Relaxed crystal structures

CuGaTeI (P3m1), relaxed in r2SCAN+rVV10:
{"group": "P3m1", "cell": {"a": 4.083, "c": 15.678}, "sites": [["Ga", "1b", "1/3", "2/3", 0.0795], ["Ga", "1b", "1/3", "2/3", 0.9247], ["Te", "1a", 0, 0, 0.1594], ["Te", "1a", 0, 0, 0.8449], ["I", "1b", "1/3", "2/3", 0.3813], ["Cu", "1c", "2/3", "1/3", 0.4602], ["Cu", "1b", "1/3", "2/3", 0.5459], ["I", "1c", "2/3", "1/3", 0.6247]]}

CuMoTe2Cl (P-3m1), relaxed in r2SCAN+rVV10:
{"group": "P-3m1", "cell": {"a": 3.584, "c": 20.687}, "sites": [["Te", "2d", "1/3", "2/3", 0.0842], ["Mo", "2d", "2/3", "1/3", 0.1702], ["Te", "2d", "1/3", "2/3", 0.2561], ["Cl", "2d", "2/3", "1/3", 0.4149], ["Cu", "2d", "1/3", "2/3", 0.4654]]}

CuGaTeI (P3m1), relaxed in r2SCAN+rVV10:
{"group": "P3m1", "cell": {"a": 4.16, "c": 15.177}, "sites": [["Ga", "1b", "1/3", "2/3", 0.0786], ["Ga", "1b", "1/3", "2/3", 0.9179], ["Te", "1a", 0, 0, 0.159], ["Te", "1a", 0, 0, 0.8377], ["Cu", "1a", 0, 0, 0.3276], ["Cu", "1a", 0, 0, 0.6697], ["I", "1b", "1/3", "2/3", 0.3866], ["I", "1c", "2/3", "1/3", 0.6109]]}

Cu2GeTeI2 (P3m1), relaxed in r2SCAN+rVV10:
{"group": "P3m1", "cell": {"a": 4.042, "c": 11.832}, "sites": [["I", "1b", "1/3", "2/3", 0], ["Cu", "1c", "2/3", "1/3", 0.1064], ["Cu", "1b", "1/3", "2/3", 0.2173], ["I", "1c", "2/3", "1/3", 0.3257], ["Ge", "1b", "1/3", "2/3", 0.5832], ["Te", "1a", 0, 0, 0.7096]]}

Cu2As2Te3I2 (P-3m1), relaxed in r2SCAN+rVV10:
{"group": "P-3m1", "cell": {"a": 4.054, "c": 17.486}, "sites": [["Te", "1a", 0, 0, 0], ["As", "2d", "1/3", "2/3", 0.1056], ["Te", "2d", "2/3", "1/3", 0.196], ["I", "2d", "1/3", "2/3", 0.39], ["Cu", "2d", "2/3", "1/3", 0.4625]]}
